Relaxed structures: Si0.5625Ge0.4375/Si0.9375Ge0.0625 on Si0.625Ge0.375(001)

Each layer is strained to the substrate's lattice, and an alloy is one quasirandom cell.

Bulk Si0.5625Ge0.4375, strained in its (001) plane (14 Ge and 18 Si atoms), relaxed in r2SCAN+rVV10:
32
Lattice="7.798 0 0 0 7.798 0 0 0 11.046" pbc="T T T"
Si 7.791 0.02 0.715
Ge 0.021 3.878 0.689
Ge 3.877 3.908 0.717
Si 3.905 7.79 0.741
Si 1.942 7.781 2.05
Si 5.855 0.002 2.077
Si 1.94 3.916 2.1
Ge 5.857 3.896 2.133
Si 1.92 5.863 3.424
Ge 1.949 1.935 3.451
Si 5.849 1.904 3.48
Si 5.877 5.892 3.453
Si 3.916 1.912 4.829
Si 7.782 1.913 4.828
Si 0.003 5.886 4.801
Ge 3.896 5.886 4.8
Si 3.879 0.02 6.213
Ge 3.907 3.876 6.188
Ge 7.79 3.906 6.16
Si 0.021 7.792 6.187
Ge 5.856 0.003 7.577
Ge 1.942 3.917 7.604
Ge 5.857 3.895 7.634
Si 1.943 7.781 7.551
Si 1.949 5.892 8.948
Ge 1.92 1.904 8.976
Si 5.876 1.932 9.002
Si 5.849 5.865 8.974
Ge 0.003 5.887 10.343
Ge 3.896 5.888 10.343
Ge 3.918 1.913 10.375
Si 7.78 1.913 10.373

Bulk Si0.9375Ge0.0625, strained in its (001) plane (Si0.9375Ge0.0625), relaxed in r2SCAN+rVV10:
{"group": "C2", "cell": {"a": 11.028, "b": 11.028, "c": 10.778, "beta": 90.0}, "sites": [["Ge", "4c", 0.1255, 0.875, 0.3746], ["Si", "2a", 0, 0.2504, 0], ["Si", "2a", 0, 0.75, 0], ["Si", "2b", 0, 0.2501, 0.5], ["Si", "2b", 0, 0.7469, 0.5], ["Si", "4c", 0.0002, 0.4997, 0.7504], ["Si", "4c", 0.0016, 0.0015, 0.7518], ["Si", "4c", 0.1245, 0.375, 0.8754], ["Si", "4c", 0.1245, 0.375, 0.3746], ["Si", "4c", 0.125, 0.1255, 0.1246], ["Si", "4c", 0.125, 0.6245, 0.6254], ["Si", "4c", 0.125, 0.1255, 0.6255], ["Si", "4c", 0.125, 0.6245, 0.1245], ["Si", "4c", 0.1255, 0.875, 0.8754], ["Si", "4c", 0.2482, 0.2487, 0.7523], ["Si", "4c", 0.2484, 0.5015, 0.4981], ["Si", "4c", 0.2498, 0.4998, 0.9995], ["Si", "4c", 0.25, 0.2501, 0.2501]]}

A superlattice of the two layers (21 Ge and 75 Si atoms), relaxed in r2SCAN:
96
Lattice="7.798 0 0 0 7.798 0 0 0 32.7364" pbc="T T T"
Ge 0.02 3.899 0.689
Ge 3.879 3.903 0.694
Si 3.903 7.794 0.701
Si 7.794 7.796 0.697
Si 1.947 7.775 2.034
Si 5.852 0.003 2.056
Si 1.946 3.92 2.093
Ge 5.852 3.893 2.128
Ge 1.95 1.932 3.438
Si 1.927 5.865 3.419
Si 5.871 5.895 3.44
Si 5.849 1.899 3.47
Si 3.915 1.909 4.821
Si 7.782 1.91 4.819
Si 0.001 5.887 4.789
Ge 3.897 5.888 4.8
Si 3.879 0.021 6.213
Ge 3.909 3.874 6.185
Ge 7.788 3.906 6.154
Si 0.021 7.79 6.182
Si 1.942 7.78 7.548
Ge 5.857 0.004 7.579
Ge 1.941 3.917 7.605
Ge 5.858 3.894 7.638
Ge 1.918 1.901 8.98
Si 5.877 1.93 9.01
Si 1.949 5.894 8.951
Si 5.849 5.867 8.981
Ge 3.917 1.909 10.385
Si 7.78 1.909 10.383
Ge 0.004 5.891 10.352
Ge 3.894 5.892 10.353
Ge 0.023 3.878 11.74
Si 7.791 0.021 11.781
Ge 3.874 3.909 11.771
Si 3.905 7.79 11.809
Si 5.856 0.002 13.15
Si 1.941 7.783 13.122
Si 1.938 3.917 13.158
Ge 5.858 3.898 13.181
Ge 1.949 1.943 14.521
Si 5.849 1.917 14.54
Si 1.917 5.858 14.489
Si 5.879 5.881 14.519
Si 3.921 1.941 15.899
Si 7.776 1.94 15.899
Si 0.004 5.859 15.878
Ge 3.894 5.859 15.867
Si 3.905 3.882 17.237
Si 7.792 3.903 17.221
Si 0.001 7.796 17.243
Si 3.897 0.019 17.26
Si 1.947 0.004 18.592
Si 1.947 3.896 18.564
Si 5.851 3.903 18.584
Si 5.851 7.795 18.592
Si 1.947 1.959 19.923
Si 5.851 1.951 19.93
Si 1.95 5.839 19.919
Si 5.848 5.847 19.936
Si 0.004 1.956 21.268
Si 3.895 1.956 21.271
Si 0.006 5.843 21.272
Si 3.893 5.843 21.273
Si 0.026 0.005 22.598
Si 3.873 0.001 22.604
Si 0.001 3.895 22.621
Si 3.898 3.899 22.628
Si 1.946 0.004 23.97
Ge 5.853 0.004 23.969
Si 1.946 3.895 23.97
Si 5.853 3.895 23.97
Si 1.949 1.952 25.324
Si 5.849 1.976 25.345
Si 1.925 5.846 25.304
Si 5.873 5.822 25.324
Si 0.004 1.957 26.679
Si 3.895 1.957 26.68
Si 0.004 5.841 26.679
Ge 3.896 5.841 26.68
Si 3.901 0.025 28.035
Si 7.797 0.002 28.015
Si 0.006 3.897 28.037
Si 3.893 3.874 28.058
Si 1.946 0.004 29.362
Si 5.852 0.006 29.368
Si 1.946 3.895 29.398
Si 5.852 3.893 29.385
Si 1.946 1.934 30.727
Si 5.852 1.942 30.731
Si 1.95 5.863 30.72
Si 5.848 5.856 30.714
Si 0.003 1.92 32.069
Si 3.896 1.921 32.069
Si 3.903 5.877 32.059
Si 7.795 5.876 32.059
